Relaxed structures from a DFT study of Ta(CO) adsorbed on N-terminated ε-TaN(10-11)

They can include metastable forms and reference structures, such as a clean host or a free molecule. Learned potentials proposed many of the starting structures, and made any amorphous part.

A slab (CN48OTa49, net moment 0.5 μB), relaxed in rev-vdW-DF2 with the first 56 atoms held:
99
Lattice="10.7408 0 0 0 10.4199 0 0 0 25" pbc="T T F"
N 3.712 1.023 6
N 9.083 3.628 6
N 3.712 6.233 6
N 9.083 8.838 6
Ta 5.541 0 6.553
Ta 0.17 2.605 6.553
Ta 5.541 5.21 6.553
Ta 0.17 7.815 6.553
Ta 2.224 0 6.961
N 7.594 0.559 6.961
Ta 7.594 2.605 6.961
N 2.224 3.164 6.961
Ta 2.224 5.21 6.961
N 7.594 5.769 6.961
Ta 7.594 7.815 6.961
N 2.224 8.374 6.961
Ta 9.648 0 7.369
Ta 4.277 2.605 7.369
Ta 9.648 5.21 7.369
Ta 4.277 7.815 7.369
N 0.735 1.023 7.922
N 6.106 3.628 7.922
N 0.735 6.233 7.922
N 6.106 8.838 7.922
N 5.292 1.023 8.447
N 10.662 3.628 8.447
N 5.292 6.233 8.447
N 10.662 8.838 8.447
Ta 7.12 0 9
Ta 1.75 2.605 9
Ta 7.12 5.21 9
Ta 1.75 7.815 9
Ta 3.803 0 9.408
N 9.174 0.559 9.408
Ta 9.174 2.605 9.408
N 3.803 3.164 9.408
Ta 3.803 5.21 9.408
N 9.174 5.769 9.408
Ta 9.174 7.815 9.408
N 3.803 8.374 9.408
Ta 0.486 0 9.816
Ta 5.857 2.605 9.816
Ta 0.486 5.21 9.816
Ta 5.857 7.815 9.816
N 2.315 1.023 10.369
N 7.685 3.628 10.369
N 2.315 6.233 10.369
N 7.685 8.838 10.369
N 6.872 1.023 10.894
N 1.501 3.628 10.894
N 6.872 6.233 10.894
N 1.501 8.838 10.894
Ta 8.7 0 11.447
Ta 3.33 2.605 11.447
Ta 8.7 5.21 11.447
Ta 3.33 7.815 11.447
N 5.387 3.163 11.841
N 0.003 0.545 11.863
Ta 0.021 2.588 11.851
Ta 5.392 5.201 11.858
N 0.015 5.756 11.855
Ta 0.025 7.795 11.85
N 5.383 8.373 11.859
Ta 5.391 10.412 11.859
Ta 7.437 2.593 12.266
Ta 2.068 5.219 12.266
Ta 7.439 7.817 12.271
Ta 2.045 10.411 12.273
N 3.879 1.02 12.791
N 9.266 3.632 12.777
N 3.904 6.232 12.803
N 9.286 8.825 12.8
N 3.04 3.62 13.328
N 8.411 6.205 13.325
N 3.052 8.831 13.35
N 8.425 0.978 13.357
Ta 4.904 2.637 13.876
Ta 10.353 5.195 13.924
Ta 4.971 7.841 13.941
Ta 10.317 10.371 13.947
Ta 1.525 2.585 14.256
N 6.973 3.195 14.312
Ta 6.869 5.245 14.309
N 1.64 5.79 14.319
Ta 1.505 7.796 14.269
N 7.018 8.383 14.333
Ta 6.894 10.381 14.32
N 1.599 0.554 14.357
Ta 3.689 0.074 14.594
Ta 9.094 2.633 14.633
Ta 3.732 5.25 14.613
Ta 9.097 7.788 14.602
N 0.064 3.563 15.138
N 5.374 6.229 15.166
N 0 8.723 15.172
N 5.35 1.038 15.323
O 9.543 0.911 15.859
C 8.242 1.15 16.084
Ta 6.636 2.297 16.129

A slab (CN48OTa49), relaxed in rev-vdW-DF2 with the first 56 atoms held:
99
Lattice="10.7408 0 0 0 10.4199 0 0 0 25" pbc="T T F"
N 3.712 1.023 6
N 9.083 3.628 6
N 3.712 6.233 6
N 9.083 8.838 6
Ta 5.541 0 6.553
Ta 0.17 2.605 6.553
Ta 5.541 5.21 6.553
Ta 0.17 7.815 6.553
Ta 2.224 0 6.961
N 7.594 0.559 6.961
Ta 7.594 2.605 6.961
N 2.224 3.164 6.961
Ta 2.224 5.21 6.961
N 7.594 5.769 6.961
Ta 7.594 7.815 6.961
N 2.224 8.374 6.961
Ta 9.648 0 7.369
Ta 4.277 2.605 7.369
Ta 9.648 5.21 7.369
Ta 4.277 7.815 7.369
N 0.735 1.023 7.922
N 6.106 3.628 7.922
N 0.735 6.233 7.922
N 6.106 8.838 7.922
N 5.292 1.023 8.447
N 10.662 3.628 8.447
N 5.292 6.233 8.447
N 10.662 8.838 8.447
Ta 7.12 0 9
Ta 1.75 2.605 9
Ta 7.12 5.21 9
Ta 1.75 7.815 9
Ta 3.803 0 9.408
N 9.174 0.559 9.408
Ta 9.174 2.605 9.408
N 3.803 3.164 9.408
Ta 3.803 5.21 9.408
N 9.174 5.769 9.408
Ta 9.174 7.815 9.408
N 3.803 8.374 9.408
Ta 0.486 0 9.816
Ta 5.857 2.605 9.816
Ta 0.486 5.21 9.816
Ta 5.857 7.815 9.816
N 2.315 1.023 10.369
N 7.685 3.628 10.369
N 2.315 6.233 10.369
N 7.685 8.838 10.369
N 6.872 1.023 10.894
N 1.501 3.628 10.894
N 6.872 6.233 10.894
N 1.501 8.838 10.894
Ta 8.7 0 11.447
Ta 3.33 2.605 11.447
Ta 8.7 5.21 11.447
Ta 3.33 7.815 11.447
N 5.372 3.172 11.848
Ta 0.029 7.79 11.847
N 5.392 8.373 11.841
N 0.013 0.552 11.851
Ta 0.014 2.597 11.861
Ta 5.379 5.211 11.865
N 0.019 5.749 11.869
Ta 5.397 10.411 11.856
Ta 7.441 2.584 12.255
Ta 2.081 5.22 12.283
Ta 7.452 7.806 12.264
Ta 2.065 10.416 12.269
N 3.899 1.019 12.795
N 9.259 3.629 12.798
N 3.885 6.266 12.781
N 9.291 8.821 12.786
N 8.459 0.991 13.332
N 3.051 8.828 13.344
N 3.039 3.609 13.393
N 8.407 6.183 13.362
Ta 4.906 2.612 13.9
Ta 10.363 5.19 13.942
Ta 4.991 7.858 13.902
Ta 10.359 10.396 13.928
N 6.95 3.137 14.231
N 1.637 0.554 14.341
Ta 1.466 2.567 14.275
Ta 6.843 5.199 14.333
N 1.628 5.815 14.323
Ta 1.5 7.809 14.268
N 7.039 8.382 14.313
Ta 6.942 10.386 14.265
Ta 3.748 0.04 14.597
Ta 9.098 7.836 14.591
Ta 9.037 2.575 14.682
Ta 3.759 5.242 14.67
N 5.408 6.304 15.116
N 10.732 3.539 15.159
N 0.006 8.774 15.163
N 5.464 0.965 15.277
C 4.915 3.745 15.878
Ta 6.523 2.471 16.142
O 3.888 4.318 16.514

A slab (CN48OTa49), relaxed in rev-vdW-DF2 with the first 56 atoms held:
99
Lattice="10.7408 0 0 0 10.4199 0 0 0 25" pbc="T T F"
N 3.712 1.023 6
N 9.083 3.628 6
N 3.712 6.233 6
N 9.083 8.838 6
Ta 5.541 0 6.553
Ta 0.17 2.605 6.553
Ta 5.541 5.21 6.553
Ta 0.17 7.815 6.553
Ta 2.224 0 6.961
N 7.594 0.559 6.961
Ta 7.594 2.605 6.961
N 2.224 3.164 6.961
Ta 2.224 5.21 6.961
N 7.594 5.769 6.961
Ta 7.594 7.815 6.961
N 2.224 8.374 6.961
Ta 9.648 0 7.369
Ta 4.277 2.605 7.369
Ta 9.648 5.21 7.369
Ta 4.277 7.815 7.369
N 0.735 1.023 7.922
N 6.106 3.628 7.922
N 0.735 6.233 7.922
N 6.106 8.838 7.922
N 5.292 1.023 8.447
N 10.662 3.628 8.447
N 5.292 6.233 8.447
N 10.662 8.838 8.447
Ta 7.12 0 9
Ta 1.75 2.605 9
Ta 7.12 5.21 9
Ta 1.75 7.815 9
Ta 3.803 0 9.408
N 9.174 0.559 9.408
Ta 9.174 2.605 9.408
N 3.803 3.164 9.408
Ta 3.803 5.21 9.408
N 9.174 5.769 9.408
Ta 9.174 7.815 9.408
N 3.803 8.374 9.408
Ta 0.486 0 9.816
Ta 5.857 2.605 9.816
Ta 0.486 5.21 9.816
Ta 5.857 7.815 9.816
N 2.315 1.023 10.369
N 7.685 3.628 10.369
N 2.315 6.233 10.369
N 7.685 8.838 10.369
N 6.872 1.023 10.894
N 1.501 3.628 10.894
N 6.872 6.233 10.894
N 1.501 8.838 10.894
Ta 8.7 0 11.447
Ta 3.33 2.605 11.447
Ta 8.7 5.21 11.447
Ta 3.33 7.815 11.447
N 5.376 3.155 11.849
N 0.021 5.769 11.829
N 0.016 0.558 11.857
Ta 0.025 2.601 11.867
Ta 5.385 5.201 11.85
Ta 0.02 7.808 11.86
N 5.384 8.359 11.86
Ta 5.396 10.396 11.851
Ta 7.427 2.596 12.27
Ta 2.081 5.191 12.262
Ta 7.436 7.823 12.269
Ta 2.071 10.414 12.27
N 3.912 1.008 12.789
N 9.246 3.622 12.787
N 3.898 6.236 12.782
N 9.272 8.838 12.807
N 8.394 6.224 13.332
N 8.427 1.016 13.353
N 3.069 3.574 13.36
N 3.031 8.799 13.351
Ta 10.256 5.248 13.847
Ta 10.351 0.036 13.935
Ta 4.994 2.566 13.918
Ta 4.979 7.782 13.938
N 1.647 0.598 14.322
Ta 1.515 2.597 14.286
N 6.998 3.16 14.347
Ta 6.863 5.185 14.267
N 1.583 5.751 14.25
Ta 1.492 7.812 14.34
N 7.008 8.4 14.319
Ta 6.881 10.406 14.27
Ta 3.727 0.013 14.594
Ta 9.091 2.685 14.601
Ta 9.109 7.855 14.613
Ta 3.683 5.17 14.737
N 5.413 6.169 15.145
N 5.377 0.952 15.161
N 0.005 8.85 15.152
N 0.015 3.701 15.307
Ta 1.176 5.131 16.139
C 3.143 4.5 16.584
O 2.4 4.356 17.629

A slab (CN48OTa49), relaxed in rev-vdW-DF2 with the first 56 atoms held:
99
Lattice="10.7408 0 0 0 10.4199 0 0 0 25" pbc="T T F"
N 3.712 1.023 6
N 9.083 3.628 6
N 3.712 6.233 6
N 9.083 8.838 6
Ta 5.541 0 6.553
Ta 0.17 2.605 6.553
Ta 5.541 5.21 6.553
Ta 0.17 7.815 6.553
Ta 2.224 0 6.961
N 7.594 0.559 6.961
Ta 7.594 2.605 6.961
N 2.224 3.164 6.961
Ta 2.224 5.21 6.961
N 7.594 5.769 6.961
Ta 7.594 7.815 6.961
N 2.224 8.374 6.961
Ta 9.648 0 7.369
Ta 4.277 2.605 7.369
Ta 9.648 5.21 7.369
Ta 4.277 7.815 7.369
N 0.735 1.023 7.922
N 6.106 3.628 7.922
N 0.735 6.233 7.922
N 6.106 8.838 7.922
N 5.292 1.023 8.447
N 10.662 3.628 8.447
N 5.292 6.233 8.447
N 10.662 8.838 8.447
Ta 7.12 0 9
Ta 1.75 2.605 9
Ta 7.12 5.21 9
Ta 1.75 7.815 9
Ta 3.803 0 9.408
N 9.174 0.559 9.408
Ta 9.174 2.605 9.408
N 3.803 3.164 9.408
Ta 3.803 5.21 9.408
N 9.174 5.769 9.408
Ta 9.174 7.815 9.408
N 3.803 8.374 9.408
Ta 0.486 0 9.816
Ta 5.857 2.605 9.816
Ta 0.486 5.21 9.816
Ta 5.857 7.815 9.816
N 2.315 1.023 10.369
N 7.685 3.628 10.369
N 2.315 6.233 10.369
N 7.685 8.838 10.369
N 6.872 1.023 10.894
N 1.501 3.628 10.894
N 6.872 6.233 10.894
N 1.501 8.838 10.894
Ta 8.7 0 11.447
Ta 3.33 2.605 11.447
Ta 8.7 5.21 11.447
Ta 3.33 7.815 11.447
N 0.017 5.789 11.827
Ta 0.005 7.824 11.83
N 0.018 0.563 11.857
Ta 0.024 2.603 11.865
N 5.387 3.152 11.853
Ta 5.386 5.197 11.85
N 5.38 8.359 11.86
Ta 5.398 10.399 11.855
Ta 2.076 5.188 12.235
Ta 7.442 2.597 12.273
Ta 7.428 7.818 12.271
Ta 2.07 10.417 12.282
N 3.913 1.009 12.797
N 9.265 3.639 12.791
N 3.896 6.231 12.782
N 9.268 8.841 12.805
N 3.076 3.584 13.34
N 8.388 6.227 13.324
N 8.44 1.019 13.362
N 3.058 8.798 13.38
Ta 5.003 2.593 13.921
Ta 10.268 5.28 13.875
Ta 4.981 7.8 13.931
Ta 10.369 0.027 13.951
N 1.57 5.758 14.16
N 1.652 0.615 14.333
Ta 1.524 2.621 14.299
N 7.023 3.177 14.342
Ta 6.854 5.194 14.276
N 7 8.404 14.32
Ta 6.875 10.416 14.263
Ta 1.542 7.791 14.488
Ta 3.734 0.008 14.598
Ta 9.138 2.712 14.603
Ta 3.684 5.18 14.65
Ta 9.093 7.867 14.607
N 5.381 0.966 15.158
N 5.365 6.163 15.156
N 10.676 8.862 15.186
N 0.058 3.73 15.316
Ta 1.274 5.277 16.106
C 1.994 7.316 16.428
O 1.764 6.747 17.547
